Relaxed crystal structures

MgCoH7 (C2/c), relaxed in PBEsol:
{"group": "C2/c", "cell": {"a": 4.881, "b": 7.99, "c": 7.816, "beta": 92.59}, "sites": [["Mg", "4e", 0, 0.2637, 0.25], ["Co", "4e", 0, 0.8384, 0.25], ["H", "4e", 0, 1.0224, 0.25], ["H", "8f", 0.8112, 0.8549, 0.3983], ["H", "8f", 0.7922, 0.8675, 0.1046], ["H", "8f", 0.9547, 0.659, 0.192]]}

MgReH8 (C2/m), relaxed in PBEsol:
{"group": "C2/m", "cell": {"a": 7.688, "b": 7.413, "c": 6.938, "beta": 120.85}, "sites": [["Mg", "4g", 0, 0.2444, 0], ["Re", "4i", 0.1432, 0, 0.7633], ["H", "4h", 0, 0.1282, 0.5], ["H", "4i", 0.0966, 0, 0.2829], ["H", "4i", 0.1639, 0, 0.0144], ["H", "4i", 0.3664, 0, 0.004], ["H", "8j", 0.0905, 0.2229, 0.7721], ["H", "8j", 0.2104, 0.3697, 0.3007]]}

MgReH8 (Cm), relaxed in r2SCAN:
{"group": "Cm", "cell": {"a": 8.387, "b": 8.123, "c": 6.638, "beta": 127.24}, "sites": [["Mg", "4b", 0.5, 0.2448, 0.5], ["Re", "2a", 0.154, 0, 0.3086], ["Re", "2a", 0.8588, 0, 0.7215], ["H", "2a", 0.3963, 0, 0.5569], ["H", "2a", 0.1446, 0, 0.5502], ["H", "4b", 0.2282, 0.1711, 0.4689], ["H", "4b", 0.2535, 0.1289, 0.2032], ["H", "4b", 0.9527, 0.1258, 0.2012], ["H", "4b", 0.8028, 0.1067, 0.4746], ["H", "2a", 1.0727, 0, 0.7573], ["H", "2a", 0.6199, 0, 0.466], ["H", "4b", -0.0168, 0.1772, 0.8338], ["H", "4b", 0.7371, 0.1332, 0.7922]]}
